Relaxed structures from a DFT study of a Si dangling bond (backed by three O) near the interface of SiO2 on Si(001)

They can include metastable forms and reference structures, such as a clean host or a free molecule. Learned potentials proposed many of the starting structures, and made any amorphous part.

A periodic cell (H11O172Si332, net moment 1 μB), relaxed in HSE06:
515
Lattice="12.1738 12.1738 0 -12.1738 12.1738 0 -0.3008 0.1299 29.8115" pbc="T T T"
O 0.97 8.331 0.035
O 0.971 20.505 0.034
O 5.983 6.082 0.133
Si -2.802 11.264 0.133
Si 9.372 11.264 0.133
O 5.983 18.256 0.133
O -8.35 13.551 0.253
O 3.825 13.551 0.253
Si 2.464 8.956 0.421
Si 2.465 21.129 0.421
O -1.739 10.117 0.514
O -1.739 22.29 0.514
Si 4.492 5.561 0.649
Si -9.902 13.098 0.569
Si 2.272 13.098 0.569
Si 4.493 17.734 0.649
Si -4.705 6.626 0.697
Si -0.445 7.686 0.657
Si -5.043 10.572 0.656
Si 7.131 10.572 0.656
Si -6.871 14.091 0.722
Si 5.303 14.091 0.722
Si -4.705 18.8 0.697
Si -0.445 19.86 0.657
Si -0.262 3.914 0.768
Si -0.262 16.088 0.768
Si -2.607 3.297 0.928
Si -2.607 15.471 0.929
O -2.304 12.504 1.022
O 9.87 12.504 1.022
Si -9.844 10.983 1.705
Si 2.33 10.983 1.706
Si 3.524 7.345 1.837
Si 3.524 19.519 1.838
Si -1.258 9.44 1.948
Si -1.258 21.614 1.948
Si 1.123 2.436 1.974
Si -0.068 5.878 2.008
Si -4.962 8.596 1.956
Si 7.212 8.596 1.956
Si -6.051 12.253 1.951
Si 6.123 12.253 1.951
Si 1.123 14.61 1.973
Si -0.068 18.052 2.008
Si -3.754 4.978 2.063
Si -7.346 15.915 2.079
Si 4.828 15.915 2.08
Si -3.754 17.152 2.063
Si -2.51 13.577 2.241
Si 9.664 13.577 2.241
Si 0.525 10.418 3.187
Si -7.993 11.561 3.165
Si 4.181 11.561 3.165
Si 0.525 22.592 3.187
Si 2.928 3.146 3.33
Si 1.773 6.646 3.275
Si -6.844 8.013 3.255
Si 5.33 8.013 3.255
Si 2.928 15.32 3.33
Si 1.773 18.82 3.275
Si -1.919 5.562 3.409
Si -3.127 9.097 3.352
Si 9.047 9.097 3.352
Si -5.528 16.463 3.426
Si 6.646 16.463 3.426
Si -1.919 17.736 3.409
Si -0.585 1.782 3.465
Si -4.363 12.865 3.457
Si 7.811 12.865 3.457
Si -0.585 13.956 3.465
Si 1.133 8.551 4.559
Si -7.417 9.805 4.644
Si 4.757 9.805 4.644
Si -8.622 13.398 4.573
Si 3.552 13.398 4.573
Si 1.133 20.724 4.559
Si -1.292 3.681 4.704
Si 2.37 4.921 4.735
Si -6.178 6.183 4.654
Si 5.996 6.183 4.654
Si -3.727 10.963 4.687
Si 8.447 10.963 4.688
Si -0.044 12.111 4.739
Si -1.292 15.855 4.704
Si 2.37 17.095 4.735
Si -0.044 24.285 4.739
Si -2.516 7.349 4.779
Si -4.966 14.661 4.802
Si 7.208 14.661 4.802
Si -2.516 19.523 4.779
Si 4.206 5.533 6.05
Si -0.644 7.975 6.032
Si 2.935 9.158 5.986
Si -5.576 10.37 6.024
Si 6.598 10.37 6.024
Si -10.388 12.787 6.027
Si 1.785 12.787 6.027
Si -6.839 14.011 6.03
Si 5.335 14.012 6.03
Si 4.206 17.707 6.049
Si -0.645 20.149 6.032
Si 2.935 21.332 5.986
Si -3.104 3.077 6.088
Si 0.525 4.309 6.055
Si -4.371 6.739 6.07
Si -1.909 11.559 6.06
Si 10.265 11.559 6.06
Si -3.104 15.251 6.087
Si 0.525 16.483 6.055
Si -4.371 18.913 6.069
Si 1.146 2.458 7.373
Si -3.742 4.906 7.419
Si -0.07 6.138 7.397
Si 3.57 7.356 7.387
Si -4.967 8.561 7.418
Si 7.206 8.561 7.418
Si -1.291 9.759 7.427
Si -9.813 10.969 7.387
Si 2.361 10.969 7.388
Si -6.186 12.198 7.385
Si 5.988 12.199 7.385
Si -2.503 13.407 7.404
Si 9.671 13.407 7.404
Si 1.146 14.632 7.373
Si -7.395 15.853 7.387
Si 4.779 15.853 7.387
Si -3.742 17.08 7.419
Si -0.07 18.311 7.397
Si 3.57 19.53 7.387
Si -1.291 21.932 7.428
Si -0.678 1.861 8.745
Si -4.35 12.815 8.736
Si 7.824 12.815 8.736
Si -0.678 14.035 8.745
Si -9.216 15.255 8.742
Si 2.958 15.255 8.742
Si -1.901 5.524 8.751
Si 1.755 6.728 8.751
Si -6.783 7.94 8.773
Si 5.39 7.94 8.773
Si -3.129 9.146 8.776
Si 0.533 10.398 8.762
Si -8 11.577 8.751
Si 4.174 11.577 8.751
Si -5.572 16.448 8.76
Si 6.602 16.448 8.76
Si -1.901 17.698 8.751
Si 1.755 18.902 8.751
Si -3.129 21.32 8.776
Si 0.533 22.572 8.762
Si -1.276 3.695 10.105
Si 2.372 4.9 10.111
Si -2.537 7.306 10.135
Si 1.123 8.551 10.091
Si -7.389 9.769 10.116
Si 4.785 9.768 10.116
Si -3.738 11 10.099
Si 8.436 11 10.099
Si -12.248 12.232 10.116
Si -0.075 12.232 10.116
Si -8.612 13.423 10.092
Si 3.562 13.423 10.092
Si -4.941 14.635 10.113
Si 7.233 14.635 10.113
Si -1.276 15.869 10.105
Si 2.372 17.074 10.111
Si -6.186 18.267 10.132
Si 5.987 18.267 10.132
Si -2.537 19.479 10.135
Si 1.123 20.725 10.091
Si 2.947 9.139 11.438
Si -6.782 14.022 11.443
Si 5.392 14.022 11.443
Si 2.947 21.313 11.438
Si -3.111 3.105 11.462
Si 0.568 4.277 11.469
Si 4.169 5.495 11.516
Si -4.358 6.677 11.505
Si -0.695 7.929 11.453
Si -5.564 10.399 11.457
Si 6.61 10.399 11.457
Si -1.916 11.63 11.452
Si 10.259 11.63 11.451
Si -10.429 12.838 11.479
Si 1.745 12.839 11.479
Si -3.112 15.279 11.462
Si 0.567 16.451 11.469
Si 4.169 17.669 11.516
Si -4.359 18.85 11.505
Si -0.696 20.102 11.453
Si -0.035 6.103 12.801
Si 3.53 7.348 12.845
Si -4.987 8.55 12.777
Si 7.187 8.55 12.777
Si -1.342 9.77 12.759
Si -9.844 10.963 12.759
Si 2.33 10.963 12.759
Si -6.177 12.227 12.821
Si 5.997 12.227 12.821
Si -2.495 13.474 12.816
Si 9.679 13.474 12.815
Si -7.37 15.813 12.845
Si 4.804 15.813 12.844
Si -0.035 18.277 12.801
Si 3.53 19.522 12.845
Si -1.342 21.943 12.759
Si 1.185 2.485 12.888
Si -3.73 4.863 12.913
Si 1.184 14.659 12.888
Si -3.73 17.036 12.914
Si -3.186 9.202 14.104
Si 8.988 9.202 14.105
Si 0.5 10.324 14.08
Si -8.035 11.556 14.117
Si 4.139 11.556 14.117
Si 0.5 22.498 14.08
Si -0.68 1.903 14.204
Si -1.819 5.511 14.175
Si 1.735 6.696 14.238
Si -6.802 7.98 14.151
Si 5.373 7.98 14.151
Si -4.347 12.926 14.154
Si 7.828 12.925 14.153
Si -0.68 14.077 14.204
Si -1.819 17.684 14.176
Si 1.735 18.869 14.238
Si -9.125 15.188 14.282
Si 3.048 15.188 14.281
Si -5.599 16.397 14.274
Si 6.575 16.398 14.273
Si -2.457 7.405 15.415
Si -3.804 11.068 15.423
Si 8.37 11.068 15.423
Si -0.101 12.151 15.407
Si -2.456 19.579 15.415
Si -0.101 24.325 15.407
Si -6.199 6.166 15.476
Si 1.053 8.544 15.545
Si -7.401 9.786 15.528
Si 4.773 9.787 15.528
Si -6.199 18.34 15.476
Si 1.053 20.717 15.545
Si -1.252 3.713 15.628
Si 2.501 4.895 15.594
Si -8.585 13.272 15.616
Si 3.589 13.272 15.615
Si -1.252 15.887 15.627
Si 2.5 17.069 15.594
Si -5.03 14.566 15.743
Si 7.145 14.567 15.74
Si -4.232 6.597 16.633
Si -4.232 18.771 16.634
Si -1.892 11.431 16.709
Si 10.282 11.431 16.709
Si -9.338 9.351 16.802
Si 2.835 9.351 16.802
Si -5.736 10.928 16.755
Si 6.438 10.929 16.755
Si -10.398 12.271 16.793
Si 1.776 12.27 16.794
Si -3.289 3.561 16.876
Si 0.683 4.318 16.921
Si -0.924 8.456 16.866
Si -3.29 15.734 16.876
Si 0.682 16.49 16.92
Si -0.923 20.629 16.867
Si 4.307 5.573 17.001
Si -6.643 13.214 16.99
Si 5.533 13.217 16.986
Si 4.306 17.747 17.001
O -3.882 5.071 17.106
O -3.882 17.245 17.107
O -1.436 9.951 17.232
O -1.435 22.125 17.233
O -9.848 10.817 17.302
O 2.326 10.816 17.302
O 0.4 5.764 17.607
O 0.4 17.937 17.607
H -7.379 16.519 17.697
H 4.794 16.52 17.697
O -4.326 7.634 17.889
H -2.135 12.311 17.882
H 10.039 12.31 17.882
O -4.326 19.808 17.889
O 3.083 8.418 18.138
O -5.297 10.158 18.149
O 6.877 10.159 18.149
O 3.084 20.593 18.139
O 1.053 3.333 18.168
O -10.907 12.929 18.191
O 1.267 12.927 18.193
O 1.052 15.505 18.167
O -2.959 3.114 18.416
O -0.835 7.833 18.371
O -2.959 15.288 18.417
O -0.833 20.007 18.372
Si 4.153 7.298 18.641
Si 4.153 19.472 18.641
Si -0.472 6.341 18.834
Si -5.143 8.681 18.796
Si 7.03 8.682 18.796
Si -0.472 18.514 18.834
O -6.628 8.069 18.95
O 5.546 8.069 18.949
Si 1.585 2.083 19.035
O -1.808 5.465 18.983
Si 1.585 14.256 19.035
O -1.81 17.639 18.983
Si -7.573 13.5 19.203
Si 4.603 13.507 19.197
O -8.979 14.35 19.233
O 3.195 14.352 19.23
Si -2.511 4.148 19.589
Si -2.512 16.322 19.589
O -7.863 12.011 19.815
O 4.32 12.009 19.802
O 3.726 6.717 20.12
O 3.727 18.892 20.12
O 0.398 6.337 20.172
O -4.337 8.832 20.184
O 7.835 8.833 20.184
O -6.548 14.279 20.186
O 5.626 14.282 20.185
O 0.398 18.507 20.173
O 0.778 1.974 20.434
O -3.77 4.64 20.444
O 0.779 14.15 20.435
O -3.77 16.814 20.444
O -1.42 3.402 20.476
O -1.42 15.578 20.477
H -10.05 11.001 20.618
O -6.094 17.909 20.802
O 6.08 17.908 20.801
H 2.401 7.962 21.062
O -3.456 11.145 21.137
O 8.715 11.145 21.139
Si -8.718 11.39 21.072
Si 3.454 11.389 21.061
O -1.588 13.044 21.139
O 10.585 13.042 21.139
O -4.177 13.634 21.096
O 7.996 13.634 21.095
H 2.406 20.124 21.065
Si -0.642 2.192 21.173
Si -0.642 14.367 21.173
Si 4.705 6.357 21.383
Si 4.707 18.532 21.382
Si -4.906 4.921 21.529
Si -4.055 9.695 21.521
Si 8.119 9.694 21.522
Si -5.629 14.193 21.512
Si 6.545 14.194 21.511
Si -4.907 17.095 21.529
Si 0.534 6.96 21.651
O 1.708 8.061 21.719
O -7.967 10.107 21.705
O 4.214 10.112 21.708
Si -3.062 12.611 21.662
Si 9.111 12.611 21.662
Si 0.535 19.13 21.651
O 1.71 20.23 21.718
O -0.851 7.665 22.058
O -5.46 15.687 22.102
O 6.714 15.687 22.102
O -0.849 19.837 22.06
O -7.13 7.699 22.203
O 5.039 7.698 22.205
O -8.829 12.53 22.218
O 3.345 12.536 22.209
O 4.006 5.232 22.301
O -5.454 9.805 22.306
O 6.722 9.798 22.312
O 4.007 17.408 22.302
O -2.986 9.021 22.502
O -2.982 21.194 22.5
O 0.794 5.702 22.631
Si 5.236 9.25 22.602
Si -6.939 9.254 22.597
O -6.32 13.254 22.645
O 5.853 13.253 22.643
O 0.794 17.872 22.631
O -0.402 2.654 22.703
O -0.401 14.828 22.703
O -4.405 5.814 22.781
O -4.404 17.988 22.782
O -2.206 4.569 23.206
Si -1.792 8.236 23.221
Si -7.842 13.315 23.22
Si 4.331 13.316 23.218
O -8.279 14.862 23.179
O 3.897 14.864 23.18
O -2.205 16.744 23.207
Si -1.79 20.409 23.221
O -3.132 12.703 23.277
O 9.041 12.704 23.277
Si 3.878 4.238 23.57
Si 3.88 16.414 23.571
Si -1.167 3.511 23.841
Si -1.167 15.684 23.842
Si -3.22 5.641 23.868
Si -3.22 17.815 23.868
O -2.444 7.033 24.093
O -2.445 19.208 24.093
Si 1.082 5.318 24.162
O -0.911 9.15 24.23
O -7.174 9.419 24.197
O 4.999 9.417 24.201
Si 1.083 17.491 24.163
O -0.91 21.323 24.231
O 2.462 4.517 24.274
O 2.463 16.692 24.275
O -0.869 12.416 24.483
O 11.304 12.416 24.483
Si -2.318 13.11 24.601
Si 9.855 13.111 24.602
O -2.063 2.523 24.747
O -0.08 4.327 24.711
O -7.935 12.635 24.694
O 4.238 12.634 24.69
O -2.064 14.697 24.747
O -0.079 16.5 24.713
O -7.129 16.701 24.66
O 5.046 16.703 24.66
O 1.147 6.669 25.026
O -10.477 11.998 24.98
O 1.697 11.997 24.979
O 1.146 18.843 25.026
O 4.803 7.056 25.164
O 4.804 19.231 25.162
O -3.768 5.109 25.282
O -3.768 17.283 25.283
Si -6.739 8.51 25.469
Si 5.435 8.508 25.473
O -5.116 8.504 25.635
O 7.058 8.502 25.637
Si -11.95 12.154 25.627
Si 0.224 12.153 25.627
Si -0.998 9.37 25.84
Si -9.088 12.281 25.774
Si 3.086 12.28 25.772
Si -0.997 21.544 25.841
Si 4.947 5.61 25.859
O -3.104 12.629 25.906
O 9.07 12.629 25.905
Si 4.948 17.786 25.858
O -2.584 9.414 26.122
O -2.584 21.587 26.122
O -0.245 10.741 26.303
O -0.245 22.915 26.303
Si 1.127 7.372 26.476
O 2.262 8.521 26.515
Si 1.127 19.545 26.476
O 2.262 20.695 26.514
O 0.321 1.302 26.598
O -0.302 8.128 26.63
Si -4.099 9.27 26.644
Si 8.075 9.269 26.645
O 0.322 13.476 26.598
O -0.301 20.302 26.631
O -8.87 11.008 26.738
O 3.306 11.007 26.736
O -9.262 13.567 26.749
O 2.913 13.566 26.747
O -5.89 17.9 26.742
O 6.285 17.903 26.742
Si -4.416 5.074 26.754
O 3.687 5.216 26.767
O -4.702 10.761 26.833
O 7.472 10.761 26.833
Si -4.416 17.247 26.754
O 3.688 17.392 26.767
O -7.363 8.988 26.888
O 4.811 8.986 26.891
Si -3.88 12.104 27.199
Si 8.294 12.104 27.198
O -4.703 15.731 27.211
O 7.47 15.732 27.211
Si -8.857 9.485 27.266
Si 3.316 9.484 27.267
Si -10.611 14.096 27.481
Si 1.565 14.096 27.48
O 1.754 3.543 27.639
O 1.4 6.199 27.579
O 1.757 15.717 27.637
O 1.4 18.373 27.578
Si 2.488 4.999 27.815
O -3.449 5.888 27.771
O -4.881 13.219 27.776
O 7.293 13.22 27.776
Si 2.489 17.173 27.815
O -3.45 18.063 27.771
O -4.006 8.478 28.047
O -4.005 20.653 28.048
O -2.841 11.732 28.379
O 9.332 11.732 28.379
Si -4.877 14.695 28.428
Si 7.296 14.696 28.428
Si -3.436 7.158 28.808
Si -3.436 19.332 28.809
O -9.165 9.391 28.855
O 3.007 9.393 28.855
O -10.888 13.387 28.911
O 1.288 13.387 28.91
H -0.167 4.278 29.169
H -6.133 10.487 29.228
H 6.041 10.487 29.228
H -0.167 16.451 29.169
O 3.173 5.172 29.275
O -1.911 7.428 29.349
O -6.271 14.77 29.265
O 5.903 14.77 29.265
O 3.174 17.346 29.275
O -1.911 19.601 29.349
O -3.613 14.994 29.38
O 8.561 14.994 29.379
